Relaxed structures from a DFT study of these cases:
- an O vacancy with 2 N in place of 2 O beside it near the interface of amorphous HfO2 on amorphous In2O3
- an O vacancy near the interface of amorphous HfO2 on amorphous In2O3

They can include metastable forms and reference structures, such as a clean host or a free molecule. Learned potentials proposed many of the starting structures, and made any amorphous part.

A periodic cell (Hf40In52N2O155, charge +4), relaxed in HSE06:
249
Lattice="11 0 0 0 11 0 0 0 26.2338" pbc="T T T"
O 7.777 3.683 0.031
O 10.861 9.518 0.029
O 9.527 7.216 0.346
Hf 7.707 8.142 0.279
O 5.747 9.428 0.339
O 10.973 4.548 0.416
Hf 5.729 5.42 0.369
O 3.992 6.364 0.444
In 1.839 5.623 0.516
O 1 0.863 0.575
In 9.768 0.234 0.682
O 7.677 0.916 0.758
O 2.695 3.66 0.981
O 2.714 9.736 1.095
In 4.086 8.229 1.296
In 5.681 0.319 1.44
In 0.724 2.888 1.406
O 3.753 1.288 1.613
O 6.643 7.002 1.589
O 8.615 9.425 1.669
In 10.811 8.299 1.874
O 9.864 1.976 1.952
O 1.661 7.225 1.99
In 7.89 2.855 2.072
O 5.587 4.564 2.151
In 2.089 0.171 2.469
O 6.09 1.983 2.68
In 4.204 3.054 2.707
O 0.977 4.747 2.888
O 0.25 10.098 3.043
O 8.194 4.676 3.182
O 1.306 1.952 3.296
O 4.327 7.496 3.318
O 5.617 10.22 3.316
In 7.498 9.301 3.354
In 6.346 6.041 3.452
In 10.129 5.343 3.556
In 2.396 6.416 3.729
O 10.095 7.43 3.691
In 10.256 1.518 4
O 8.232 2.026 4.131
O 3.497 4.523 4.133
O 7.188 7.64 4.425
O 2.677 10.572 4.517
In 6.316 0.984 4.62
In 1.612 3.594 4.607
O 4.318 2.038 4.668
In 4.248 9.072 4.787
O 10.445 3.49 4.877
In 0.795 9.562 5.001
O 7.892 10.489 4.974
O 2.276 8.036 5.187
In 8.112 3.764 5.291
O 6.313 5.107 5.386
O 1.333 5.593 5.515
In 8.936 7.547 5.562
O 10.722 0.456 5.696
O 9.203 5.536 5.674
In 4.758 3.737 5.823
In 3.204 0.884 6.133
O 6.66 2.499 6.223
O 5.096 10.744 6.183
O 1.832 2.565 6.418
O 10.353 8.864 6.432
O 4.615 7.971 6.619
In 9.005 10.544 6.663
In 10.812 4.802 6.775
In 2.618 6.736 6.886
In 5.97 6.383 7.121
O 7.565 7.888 7.14
O 4.131 5.244 7.19
In 0.347 1.576 7.538
O 4.207 2.352 7.483
O 9.845 3.123 7.64
O 1.899 10.905 7.625
In 5.694 9.405 7.842
In 6.037 1.426 7.889
O 1.493 4.984 8.095
O 7.42 10.791 8.078
O 10.145 0.061 8.389
O 9.811 5.996 8.44
O 1.565 7.67 8.406
In 2.928 3.615 8.492
In 0.456 9.38 8.528
O 7.192 5.227 8.584
In 8.186 7.256 9.032
O 4.724 10.961 9.04
O 5.948 7.782 9.153
In 9.041 4.069 9.292
O 1.536 2.129 9.36
In 0.598 6.154 9.508
In 2.727 0.35 9.605
O 6.497 2.335 9.685
O 9.627 8.788 9.663
O 4.094 4.355 10.017
In 8.663 10.803 9.97
In 6.097 4.373 10.12
O 1.479 9.895 10.376
O 10.697 4.487 10.501
O 9.462 1.741 10.581
In 5.55 0.88 10.892
O 6.748 10.15 10.904
In 0.41 2.586 11.114
O 7.947 4.213 11.164
O 7.931 7.233 11.162
In 5.794 7.97 11.199
O 3.588 1.231 11.358
O 0.576 7.004 11.383
O 3.671 7.368 11.558
In 9.712 8.178 11.724
In 3.689 5.319 11.796
O 1.946 4.153 11.859
O 5.817 5.819 11.859
In 1.995 8.558 11.85
O 9.046 10.2 12.111
In 8.429 2.493 12.231
O 6.686 1.423 12.568
In 0.227 5.265 12.621
In 7.734 5.641 12.692
O 0.919 1.353 12.857
O 10.245 3.497 12.941
In 2.94 2.364 13.003
O 5.939 8.843 13.141
In 7.211 10.483 13.132
O 0.178 8.837 13.19
O 4.334 3.921 13.294
O 9.439 6.652 13.347
O 3.107 9.268 13.446
In 10.369 10.734 13.585
O 9.177 1.492 13.973
O 7.234 3.98 14.209
O 1.607 3.612 14.343
O 0.776 6.199 14.475
O 3.709 1.088 14.599
Hf 4.636 8.438 14.59
Hf 0.062 2.455 14.665
In 2.243 10.566 14.736
N 3.838 6.455 14.886
Hf 10.446 7.739 14.938
O 9.1 9.345 14.942
Hf 5.301 4.106 14.998
O 0.472 0.423 15.245
O 6.991 0.357 15.162
Hf 7.98 2.321 15.493
Hf 2.157 5.137 15.516
O 9.697 3.65 15.625
O 1.147 8.688 15.639
O 6.231 8.05 15.706
N 3.293 7.045 15.836
O 3.851 9.779 16.006
O 5.925 2.546 16.134
O 3.592 3.786 16.057
Hf 4.958 0.628 16.2
O 9.175 6.548 16.348
O 9.236 1.095 16.527
O 0.939 2.409 16.643
O 5.958 5.331 16.564
Hf 8.29 10.32 16.631
Hf 7.181 7.075 17.073
Hf 9.392 4.702 17.293
Hf 2.28 8.622 17.271
O 6.155 10.443 17.343
O 7.986 3.231 17.418
O 1.659 5.002 17.385
O 10.217 9.902 17.408
Hf 0.114 0.745 17.552
O 3.754 1.178 17.675
Hf 2.575 3.009 17.769
O 1.706 10.421 17.828
O 8.189 8.606 17.854
Hf 6.304 4.047 18.093
O 0.771 7.5 18.094
O 7.751 5.531 18.409
O 4.455 3.482 18.564
O 10.601 4.462 18.796
O 8.131 10.885 18.771
O 6.126 7.646 18.898
O 1.532 1.61 19.023
Hf 10.154 8.561 18.955
O 3.334 9.024 19.036
O 10.098 1.608 19.112
Hf 6.578 9.695 19.138
Hf 3.006 0.122 19.423
Hf 1.22 5.81 19.371
O 3.14 6.285 19.546
O 2.145 3.874 19.639
O 9.007 7.281 19.98
O 5 10.639 20
O 6.114 4.526 20.147
Hf 0.23 2.95 20.189
O 10.418 9.973 20.301
Hf 7.184 6.424 20.369
Hf 8.895 0.668 20.468
Hf 3.897 7.75 20.497
Hf 4.14 3.645 20.56
O 0.444 7.53 20.555
O 7.175 1.859 20.689
O 3.733 1.677 20.781
O 7.234 10.21 21.091
O 0.321 4.936 21.159
O 1.957 10.723 21.191
O 8.506 5.113 21.299
O 9.581 2.502 21.416
O 5.526 7.096 21.365
Hf 5.674 0.765 21.638
Hf 0.804 9.153 21.798
Hf 7.452 3.533 21.907
O 3.224 4.733 21.943
Hf 9.917 6.533 21.902
O 1.121 2.477 21.983
O 2.687 8.117 21.989
O 7.843 7.515 22.14
O 5.367 2.865 22.224
O 9.309 0.146 22.434
O 10.001 8.527 22.679
Hf 2.493 1.093 22.826
O 4.243 10.94 22.77
Hf 8.08 9.576 22.928
Hf 1.353 4.44 23.005
O 6.377 4.965 23.003
O 0.752 6.487 23.087
Hf 10.226 1.782 23.344
Hf 6.341 6.954 23.421
O 6.774 0.418 23.526
O 8.201 2.925 23.631
Hf 4.423 4.436 23.616
O 6.152 8.96 23.641
O 0.818 0.583 23.794
O 2.987 2.854 23.797
O 4.439 6.514 23.778
O 1.123 9.044 23.863
O 10.812 3.641 24.002
O 9.389 6.237 23.974
Hf 2.54 7.329 24.003
O 2.506 5.228 24.5
Hf 4.973 10.324 24.599
Hf 10.441 7.888 24.757
O 8.562 9.005 24.833
O 3.117 0.497 24.874
O 3.466 8.945 24.94
O 9.332 1.17 25.071
Hf 7.389 1.804 25.147
In 9.42 4.653 25.312
O 6.861 6.609 25.348
O 5.055 3.874 25.453
O 5.462 1.112 25.633
O 1.226 7.285 25.602
Hf 1.724 10.191 25.556
In 3.573 2.282 25.884

A periodic cell (Hf40In52N2O155, charge +3, net moment 1 μB), relaxed in HSE06:
249
Lattice="11 0 0 0 11 0 0 0 26.2338" pbc="T T T"
O 7.778 3.689 0.028
O 10.863 9.528 0.026
O 9.529 7.225 0.343
Hf 7.713 8.149 0.273
O 5.752 9.441 0.342
O 10.974 4.557 0.41
Hf 5.723 5.431 0.366
In 1.839 5.636 0.499
O 3.989 6.376 0.453
O 0.999 0.871 0.582
In 9.775 0.246 0.679
O 7.68 0.925 0.761
O 2.692 3.671 0.987
O 2.712 9.735 1.101
In 4.104 8.244 1.295
In 5.68 0.333 1.439
In 0.721 2.904 1.416
O 3.748 1.296 1.617
O 6.637 7.019 1.591
O 8.617 9.431 1.669
In 10.803 8.306 1.872
O 9.862 1.988 1.956
O 1.638 7.217 1.991
In 7.887 2.864 2.071
O 5.583 4.578 2.151
In 2.082 0.178 2.469
O 6.084 1.997 2.681
In 4.198 3.067 2.708
O 0.963 4.742 2.895
O 0.247 10.102 3.046
O 8.188 4.685 3.185
O 1.301 1.958 3.304
O 4.317 7.513 3.32
O 5.614 10.232 3.315
In 7.495 9.312 3.352
In 6.35 6.047 3.454
In 10.123 5.353 3.567
In 2.388 6.426 3.729
O 10.082 7.439 3.691
In 10.248 1.529 4.005
O 8.223 2.036 4.134
O 3.487 4.535 4.135
O 7.18 7.653 4.426
O 2.669 10.583 4.523
In 6.308 0.994 4.626
In 1.601 3.603 4.616
O 4.313 2.053 4.672
In 4.24 9.083 4.793
O 10.432 3.496 4.885
In 0.787 9.576 5.008
O 7.886 10.498 4.977
O 2.267 8.045 5.189
In 8.11 3.77 5.303
O 6.31 5.118 5.394
O 1.32 5.604 5.517
In 8.927 7.558 5.566
O 10.711 0.467 5.701
O 9.198 5.547 5.674
In 4.752 3.753 5.829
In 3.196 0.897 6.143
O 6.654 2.505 6.232
O 5.085 10.753 6.183
O 1.821 2.572 6.42
O 10.343 8.877 6.431
O 4.606 7.986 6.625
In 8.994 10.552 6.672
In 10.802 4.823 6.792
In 2.605 6.748 6.893
In 5.962 6.398 7.142
O 7.566 7.896 7.144
O 4.123 5.261 7.191
In 0.336 1.592 7.549
O 4.199 2.373 7.485
O 9.831 3.139 7.64
O 1.89 10.922 7.636
In 6.026 1.446 7.907
In 5.679 9.422 7.857
O 1.491 5.002 8.101
O 7.406 10.806 8.084
O 10.131 0.076 8.394
O 9.809 6.013 8.441
O 1.542 7.682 8.404
In 2.924 3.632 8.513
In 0.445 9.397 8.549
O 7.184 5.229 8.593
In 8.185 7.267 9.041
O 4.709 10.981 9.042
O 5.947 7.787 9.145
In 9.026 4.076 9.305
O 1.525 2.15 9.364
In 0.595 6.165 9.529
In 2.713 0.37 9.624
O 6.479 2.345 9.705
O 9.617 8.809 9.672
O 4.083 4.373 10.031
In 8.646 10.819 9.987
In 6.085 4.391 10.144
O 1.473 9.907 10.388
O 10.68 4.505 10.496
O 9.448 1.767 10.574
In 5.535 0.885 10.915
O 6.72 10.145 10.905
In 0.402 2.628 11.126
O 7.933 4.224 11.179
O 7.932 7.237 11.16
In 5.774 7.975 11.2
O 3.573 1.249 11.37
O 0.562 7.024 11.4
O 3.647 7.381 11.45
In 9.7 8.199 11.742
In 3.682 5.348 11.821
O 1.928 4.2 11.853
O 5.808 5.837 11.854
In 1.998 8.567 11.867
O 9.025 10.226 12.115
In 8.418 2.5 12.236
O 6.693 1.399 12.574
In 0.23 5.298 12.667
In 7.724 5.656 12.716
O 0.904 1.411 12.853
O 10.22 3.543 12.944
In 2.924 2.388 13.033
O 5.938 8.785 13.153
O 0.17 8.882 13.196
In 7.182 10.447 13.159
O 4.347 3.909 13.269
O 9.425 6.692 13.361
O 3.124 9.23 13.466
In 10.34 10.774 13.602
O 9.166 1.539 13.983
O 7.199 4.06 14.229
O 1.588 3.693 14.346
O 0.747 6.246 14.518
O 3.67 1.08 14.599
Hf 4.627 8.355 14.645
Hf 0.062 2.509 14.671
In 2.232 10.53 14.746
N 3.984 6.337 14.89
O 9.065 9.398 14.922
Hf 5.235 4.259 15.002
Hf 10.433 7.789 14.959
O 6.96 0.401 15.169
O 0.477 0.464 15.233
Hf 7.951 2.373 15.499
Hf 2.198 5.242 15.531
O 9.679 3.692 15.626
O 6.302 8.162 15.734
O 1.101 8.746 15.654
N 3.417 7.015 15.936
O 3.562 3.774 16.041
O 3.85 9.771 16.008
O 5.906 2.621 16.145
Hf 4.953 0.675 16.173
O 9.165 6.597 16.374
O 9.212 1.111 16.519
O 0.917 2.432 16.647
O 5.978 5.381 16.633
Hf 8.254 10.35 16.633
Hf 7.168 7.105 17.084
Hf 2.346 8.56 17.206
Hf 9.391 4.735 17.302
O 7.999 3.254 17.43
O 1.684 5.022 17.399
O 10.185 9.907 17.394
O 6.128 10.49 17.356
Hf 0.122 0.733 17.526
O 3.75 1.191 17.67
Hf 2.568 3.025 17.746
O 1.706 10.399 17.802
O 8.168 8.639 17.904
Hf 6.304 4.056 18.092
O 0.784 7.489 18.078
O 7.763 5.549 18.436
O 4.447 3.505 18.561
O 10.607 4.467 18.796
O 8.105 10.934 18.765
O 6.104 7.67 18.932
Hf 10.169 8.557 18.932
O 1.53 1.606 19.008
O 3.316 9.007 19.012
O 10.107 1.599 19.105
Hf 6.569 9.72 19.132
Hf 2.988 0.109 19.378
Hf 1.238 5.818 19.363
O 2.14 3.869 19.641
O 3.158 6.267 19.593
O 9.037 7.273 19.985
O 4.969 10.611 20.02
Hf 0.233 2.95 20.171
O 6.118 4.525 20.161
O 10.412 9.969 20.288
Hf 7.194 6.429 20.363
Hf 8.896 0.676 20.456
Hf 4.129 3.653 20.549
O 0.464 7.537 20.549
Hf 3.929 7.763 20.479
O 7.168 1.862 20.696
O 3.741 1.68 20.77
O 7.226 10.219 21.089
O 0.32 4.943 21.161
O 1.953 10.734 21.181
O 8.501 5.122 21.317
O 9.58 2.509 21.405
O 5.528 7.062 21.383
Hf 5.657 0.771 21.625
Hf 0.815 9.157 21.78
Hf 7.442 3.538 21.904
Hf 9.927 6.541 21.887
O 1.116 2.48 21.981
O 3.217 4.726 21.956
O 2.713 8.131 21.98
O 7.846 7.532 22.135
O 5.359 2.871 22.232
O 9.309 0.151 22.429
O 10.009 8.536 22.674
Hf 2.487 1.097 22.818
O 4.239 10.95 22.777
Hf 8.08 9.581 22.919
Hf 1.351 4.447 22.999
O 6.384 4.954 23.039
O 0.758 6.5 23.084
Hf 10.226 1.788 23.331
Hf 6.347 6.951 23.414
O 6.77 0.418 23.534
O 8.204 2.921 23.625
Hf 4.423 4.432 23.616
O 6.153 8.958 23.647
O 0.818 0.592 23.796
O 2.981 2.853 23.806
O 4.445 6.511 23.793
O 1.134 9.055 23.85
O 10.809 3.647 23.999
O 9.393 6.248 23.972
Hf 2.55 7.338 23.988
O 2.499 5.237 24.503
Hf 4.979 10.335 24.595
Hf 10.446 7.898 24.744
O 8.566 9.013 24.828
O 3.116 0.497 24.881
O 3.474 8.948 24.941
O 9.335 1.174 25.068
Hf 7.393 1.803 25.14
In 9.419 4.658 25.304
O 6.864 6.616 25.353
O 5.04 3.883 25.466
O 5.461 1.123 25.637
O 1.235 7.308 25.595
Hf 1.73 10.185 25.553
In 3.562 2.285 25.886

A periodic cell (Hf40In52N2O155, charge +2), relaxed in HSE06:
249
Lattice="11 0 0 0 11 0 0 0 26.2338" pbc="T T T"
O 7.836 3.638 0.01
O 10.868 9.535 0.045
O 9.517 7.225 0.344
Hf 7.71 8.158 0.286
O 5.757 9.461 0.337
O 10.99 4.565 0.427
Hf 5.643 5.494 0.397
O 3.93 6.441 0.494
O 1.032 0.884 0.572
In 1.808 5.685 0.579
In 9.799 0.258 0.653
O 7.71 0.895 0.748
O 2.718 3.699 0.997
O 2.718 9.75 1.103
In 5.712 0.352 1.436
In 0.759 2.917 1.425
In 4.144 8.302 1.357
O 3.774 1.308 1.62
O 6.606 7.065 1.639
O 8.628 9.398 1.711
O 9.902 1.981 1.921
In 10.753 8.344 1.921
In 7.937 2.854 2.07
O 1.566 7.264 2.054
O 5.578 4.612 2.167
In 2.109 0.189 2.473
O 6.109 2.029 2.657
In 4.199 3.085 2.725
O 1.02 4.784 2.904
O 8.276 4.672 3.121
O 0.233 10.168 3.087
O 1.358 1.981 3.298
O 4.227 7.599 3.346
O 5.649 10.236 3.299
In 7.492 9.245 3.391
In 6.568 5.935 3.467
In 10.173 5.354 3.621
O 10.066 7.454 3.744
In 2.377 6.466 3.785
In 10.3 1.467 3.949
O 8.266 1.987 4.107
O 3.492 4.541 4.18
O 7.202 7.594 4.487
O 2.684 10.583 4.519
In 6.342 0.983 4.584
O 4.348 2.043 4.663
In 1.587 3.633 4.66
O 10.448 3.45 4.787
In 4.234 9.086 4.844
In 0.808 9.595 5.049
O 7.884 10.457 4.999
O 2.255 8.055 5.288
In 8.288 3.618 5.448
O 6.399 5.047 5.418
O 1.28 5.608 5.567
O 10.724 0.466 5.696
O 9.228 5.507 5.67
In 8.97 7.529 5.652
In 4.792 3.755 5.816
In 3.208 0.901 6.133
O 6.696 2.44 6.202
O 5.101 10.748 6.193
O 1.832 2.563 6.431
O 10.371 8.893 6.472
O 4.644 7.97 6.638
In 9.012 10.554 6.677
In 10.764 4.927 6.968
In 2.598 6.74 6.987
In 6.013 6.375 7.105
O 4.167 5.252 7.221
O 7.58 7.877 7.193
O 9.667 3.1 7.413
In 0.346 1.573 7.522
O 4.224 2.38 7.46
O 1.903 10.908 7.607
In 6.009 1.368 7.815
In 5.724 9.363 7.877
O 1.543 5.005 8.133
O 7.416 10.773 8.085
O 10.036 6.399 8.309
O 10.149 0.078 8.397
In 2.954 3.616 8.509
O 7.258 5.19 8.584
O 1.646 7.666 8.572
In 0.395 9.289 8.585
O 4.721 10.986 9.003
In 8.259 7.169 9.075
O 5.954 7.723 9.165
O 1.53 2.154 9.347
In 8.715 3.502 9.26
O 6.63 2.422 9.531
In 2.689 0.344 9.59
In 0.633 6.039 9.682
O 9.555 8.864 9.736
O 10.434 4.314 10.028
In 8.628 10.786 9.991
O 4.08 4.231 10.125
In 6.055 4.512 10.14
O 1.417 9.945 10.401
O 9.326 1.758 10.542
In 5.595 0.947 10.786
O 6.684 10.156 10.882
In 0.405 2.833 11.069
O 7.822 4.209 11.225
O 7.908 7.223 11.188
In 5.722 7.986 11.198
O 3.637 1.219 11.293
O 0.395 7.114 11.442
O 3.591 7.418 11.374
O 1.656 4.727 11.473
In 3.614 5.394 11.826
In 9.617 8.256 11.814
O 5.746 5.873 11.879
In 1.94 8.579 11.851
O 8.93 10.278 12.192
In 8.381 2.532 12.266
O 6.627 1.44 12.526
In 7.698 5.67 12.729
O 1.029 1.692 12.765
O 10.185 3.677 12.828
In 0.202 5.46 12.863
In 3.058 2.228 13.015
O 5.872 8.785 13.143
In 7.034 10.479 13.133
O 4.242 3.895 13.221
O 0.098 8.946 13.27
O 9.37 6.735 13.449
O 3.067 9.189 13.473
In 10.166 10.762 13.76
O 9.204 1.652 13.973
O 1.52 3.967 14.197
O 7.157 4.077 14.226
O 3.677 1.014 14.597
Hf 0.116 2.634 14.58
O 0.703 6.375 14.677
Hf 4.568 8.306 14.679
In 2.188 10.47 14.776
N 4.035 6.285 14.858
Hf 5.173 4.338 14.978
O 8.989 9.434 14.996
O 0.494 0.564 15.126
Hf 10.391 7.867 15.062
O 6.951 0.467 15.158
Hf 7.949 2.439 15.512
O 9.691 3.764 15.598
Hf 2.23 5.37 15.563
O 6.306 8.197 15.721
O 1.045 8.844 15.716
O 3.512 3.771 15.979
N 3.464 7.045 16.05
O 3.834 9.776 16.023
Hf 4.954 0.698 16.186
O 5.901 2.664 16.19
O 9.135 6.66 16.424
O 9.209 1.139 16.493
O 0.947 2.48 16.561
O 5.989 5.392 16.632
Hf 8.208 10.407 16.676
Hf 7.117 7.144 17.096
Hf 2.408 8.51 17.179
Hf 9.391 4.786 17.299
O 8.028 3.29 17.427
O 1.722 5.049 17.436
O 10.156 9.958 17.417
O 6.106 10.505 17.358
Hf 0.138 0.77 17.482
O 3.759 1.225 17.674
Hf 2.564 3.072 17.725
O 1.704 10.431 17.786
O 8.139 8.677 17.938
Hf 6.299 4.065 18.07
O 0.768 7.492 18.075
O 7.747 5.57 18.444
O 4.426 3.564 18.545
O 8.056 0 18.766
O 10.61 4.481 18.784
Hf 10.17 8.572 18.93
O 1.524 1.65 18.961
O 6.075 7.697 18.959
O 3.291 9.018 19.019
O 10.121 1.598 19.086
Hf 6.553 9.741 19.151
Hf 2.963 0.122 19.348
Hf 1.242 5.843 19.371
O 3.155 6.28 19.648
O 2.135 3.885 19.656
O 9.043 7.277 19.986
O 4.947 10.622 20.023
Hf 0.234 2.969 20.156
O 6.115 4.529 20.162
O 10.386 9.979 20.297
Hf 8.904 0.691 20.448
Hf 7.19 6.436 20.364
Hf 4.116 3.679 20.541
Hf 3.934 7.791 20.492
O 0.465 7.566 20.56
O 7.165 1.87 20.703
O 3.735 1.705 20.763
O 7.22 10.225 21.088
O 0.31 4.964 21.162
O 1.937 10.76 21.168
O 8.493 5.137 21.328
O 9.586 2.518 21.382
O 5.526 7.058 21.402
Hf 5.645 0.791 21.62
Hf 0.814 9.18 21.792
Hf 7.427 3.55 21.9
Hf 9.923 6.561 21.889
O 1.112 2.501 21.98
O 3.216 4.735 21.969
O 2.715 8.155 21.998
O 7.846 7.548 22.138
O 5.352 2.881 22.238
O 9.301 0.168 22.425
O 10.006 8.553 22.687
Hf 2.489 1.118 22.812
O 4.233 10.961 22.773
Hf 8.073 9.597 22.922
Hf 1.348 4.469 23.004
O 6.385 4.956 23.057
O 0.749 6.514 23.094
Hf 10.231 1.806 23.311
Hf 6.358 6.953 23.428
O 6.763 0.413 23.527
O 8.207 2.899 23.597
Hf 4.419 4.444 23.628
O 6.149 8.959 23.651
O 0.823 0.598 23.777
O 2.983 2.863 23.819
O 4.455 6.523 23.825
O 1.127 9.061 23.865
O 10.804 3.661 24.001
O 9.379 6.261 23.982
Hf 2.549 7.347 24.006
O 2.499 5.251 24.501
Hf 4.983 10.351 24.592
Hf 10.443 7.908 24.757
O 8.558 9.026 24.841
O 3.125 0.513 24.884
O 3.474 8.969 24.934
O 9.355 1.169 25.045
Hf 7.419 1.806 25.137
In 9.437 4.677 25.324
O 6.839 6.627 25.389
O 5.032 3.927 25.492
O 5.478 1.145 25.632
O 1.23 7.313 25.607
Hf 1.743 10.196 25.558
In 3.575 2.299 25.896

A periodic cell (Hf40In52N2O155, charge +1, net moment 1 μB), relaxed in HSE06:
249
Lattice="11 0 0 0 11 0 0 0 26.2338" pbc="T T T"
O 10.86 9.511 0.022
O 9.51 7.196 0.331
Hf 7.701 8.134 0.26
O 5.753 9.462 0.324
O 10.957 4.553 0.406
Hf 5.6 5.494 0.35
In 1.787 5.659 0.55
O 3.887 6.433 0.496
O 1.006 0.866 0.584
In 9.791 0.233 0.683
O 7.691 0.885 0.77
O 2.674 3.679 0.988
O 2.713 9.734 1.106
In 4.155 8.292 1.342
In 5.679 0.353 1.429
In 0.716 2.907 1.426
O 3.743 1.306 1.617
O 6.531 7.09 1.601
O 8.628 9.39 1.679
O 9.863 1.98 1.95
In 10.753 8.317 1.89
O 1.552 7.219 2.037
In 7.893 2.862 2.057
O 5.549 4.615 2.128
In 2.075 0.182 2.466
O 6.075 2.026 2.66
In 4.18 3.087 2.712
O 0.944 4.735 2.896
O 0.223 10.127 3.048
O 8.185 4.69 3.152
O 1.302 1.966 3.305
O 4.263 7.543 3.338
O 5.617 10.235 3.285
In 6.394 6.026 3.447
In 7.491 9.303 3.36
In 10.117 5.354 3.599
O 10.062 7.443 3.713
In 2.356 6.448 3.759
In 10.244 1.523 4.001
O 8.211 2.037 4.112
O 3.461 4.547 4.15
O 7.197 7.637 4.423
O 2.661 10.593 4.516
In 6.301 0.999 4.612
In 1.566 3.617 4.645
O 4.316 2.065 4.665
In 4.217 9.09 4.81
O 10.404 3.483 4.876
In 0.78 9.599 5.016
O 7.887 10.507 4.969
O 2.238 8.057 5.217
In 8.115 3.749 5.323
O 6.306 5.111 5.394
O 1.28 5.607 5.535
In 8.944 7.553 5.601
O 10.714 0.479 5.699
O 9.177 5.532 5.652
In 4.734 3.769 5.837
In 3.194 0.904 6.149
O 6.65 2.498 6.216
O 5.076 10.755 6.154
O 1.816 2.546 6.404
O 10.348 8.905 6.432
O 4.615 7.985 6.591
In 9.005 10.572 6.674
In 10.748 4.872 6.881
In 2.601 6.749 6.921
O 7.579 7.896 7.142
O 4.14 5.266 7.233
In 5.972 6.401 7.173
O 4.195 2.397 7.484
In 0.352 1.609 7.575
O 9.8 3.127 7.641
O 1.895 10.935 7.649
In 5.713 9.416 7.833
In 6.017 1.455 7.896
O 7.404 10.827 8.041
O 1.52 4.976 8.102
O 9.977 6.255 8.296
O 10.136 0.113 8.401
O 1.621 7.703 8.448
In 2.963 3.649 8.599
O 7.258 5.169 8.607
In 0.431 9.365 8.566
O 4.722 -0.001 9.006
In 8.258 7.192 9.013
O 5.915 7.724 9.044
O 1.545 2.164 9.415
In 8.873 3.681 9.437
In 2.715 0.36 9.642
In 0.649 6.121 9.563
O 9.594 8.862 9.618
O 6.592 2.355 9.665
In 8.643 10.841 9.99
O 4.061 4.206 10.195
In 6.05 4.42 10.156
O 10.516 4.52 10.401
O 1.423 9.952 10.413
O 9.384 1.845 10.627
O 6.745 10.042 10.792
In 5.625 0.818 10.887
O 7.926 7.311 11.092
In 5.707 8.004 11.091
In 0.462 2.785 11.174
O 7.853 4.237 11.306
O 0.517 7.156 11.321
O 3.632 7.433 11.339
O 3.655 1.044 11.421
O 1.793 4.585 11.672
O 5.732 5.883 11.656
In 9.728 8.256 11.682
In 2.033 8.587 11.853
In 3.697 5.37 12.04
O 9.09 10.236 12.077
In 8.356 2.568 12.443
O 6.803 1.18 12.522
In 0.11 5.415 12.612
In 7.633 5.883 12.649
O 0.984 1.409 12.783
O 10.304 3.538 12.952
O 5.922 8.696 13.102
In 3.108 2.022 13.186
O 4.488 3.555 13.196
O 9.526 6.763 13.23
In 7.265 10.277 13.232
O 0.264 8.927 13.267
In 10.539 10.856 13.409
O 3.116 9.107 13.554
O 9.307 1.473 14.041
O 1.758 3.541 14.212
O 7.258 3.527 14.184
N 3.943 6.065 14.361
O 0.719 6.145 14.511
Hf 4.576 8.031 14.51
Hf 0.144 2.484 14.649
N 6.825 5.976 14.557
O 3.707 0.674 14.754
Hf 5.384 4.35 14.82
O 8.902 9.271 14.813
Hf 10.456 7.744 14.932
In 2.213 10.118 15.077
O 0.567 0.386 15.218
O 6.992 0.399 15.173
Hf 2.325 5.158 15.276
Hf 8.015 2.274 15.597
O 9.755 3.616 15.661
O 6.139 8.325 15.758
O 1.085 8.458 15.871
O 3.636 3.695 15.971
Hf 5.061 0.843 16.23
O 9.25 6.511 16.212
O 3.598 8.841 16.235
O 5.973 2.634 16.304
Hf 7.157 6.868 16.494
Hf 8.204 10.172 16.536
O 9.19 0.967 16.632
O 0.926 2.39 16.63
O 5.694 5.392 16.777
O 1.796 5.114 17.228
O 10.16 9.777 17.218
Hf 9.432 4.748 17.261
O 6.167 10.608 17.38
Hf 0.093 0.682 17.485
O 8.052 3.304 17.463
O 3.683 1.13 17.629
Hf 2.203 8.413 17.643
Hf 2.575 3.135 17.655
O 7.952 8.432 17.723
O 1.623 10.319 17.917
Hf 6.27 4.041 18.057
O 0.433 7.424 18.193
O 7.689 5.654 18.29
O 4.437 3.391 18.597
O 10.648 4.43 18.756
Hf 9.867 8.649 18.871
O 8.328 10.506 18.872
O 1.539 1.679 18.992
O 10.117 1.529 19.111
Hf 6.5 9.733 19.125
O 2.936 6.677 19.154
O 3.3 9.167 19.294
Hf 2.982 0.207 19.418
Hf 1.105 5.839 19.38
O 5.85 7.862 19.371
O 2.17 3.988 19.608
O 5.035 10.902 19.897
O 9.008 7.23 19.994
O 6.128 4.486 20.117
Hf 0.254 2.92 20.157
Hf 7.141 6.422 20.261
O 10.439 9.915 20.307
Hf 8.925 0.615 20.485
Hf 3.982 7.667 20.483
Hf 4.117 3.615 20.558
O 7.215 1.83 20.679
O 0.482 7.428 20.69
O 3.63 1.703 20.88
O 7.146 10.232 21.122
O 0.269 4.903 21.173
O 1.909 10.747 21.237
O 8.431 5.137 21.323
O 9.607 2.479 21.386
O 5.433 6.68 21.483
Hf 5.67 0.78 21.625
Hf 0.818 9.11 21.765
Hf 7.444 3.518 21.895
O 3.217 4.775 21.924
Hf 9.885 6.537 21.888
O 1.11 2.477 21.992
O 2.763 8.058 22.018
O 7.769 7.576 22.072
O 5.377 2.859 22.191
O 9.299 0.122 22.435
O 9.987 8.516 22.681
Hf 2.484 1.069 22.819
O 4.255 10.916 22.756
Hf 8.031 9.551 22.924
Hf 1.326 4.44 23.002
O 6.424 4.829 23.196
O 0.684 6.455 23.173
Hf 10.227 1.772 23.327
Hf 6.392 6.851 23.398
O 6.771 0.35 23.564
O 8.217 2.817 23.578
Hf 4.412 4.422 23.628
O 6.129 8.874 23.67
O 0.817 0.594 23.837
O 2.991 2.847 23.791
O 1.129 9.031 23.843
O 4.493 6.469 23.941
O 10.782 3.642 24.001
O 9.286 6.252 23.958
Hf 2.569 7.316 24.01
O 2.493 5.22 24.49
Hf 4.99 10.311 24.586
Hf 10.444 7.872 24.731
O 8.554 9 24.832
O 3.13 0.48 24.877
O 3.465 8.942 24.939
O 9.352 1.136 25.071
Hf 7.418 1.767 25.143
In 9.402 4.673 25.305
O 6.866 6.583 25.391
O 4.98 3.895 25.504
Hf 1.728 10.168 25.543
O 5.466 1.129 25.627
O 1.232 7.312 25.607
In 3.547 2.276 25.888
O 7.821 3.611 26.228
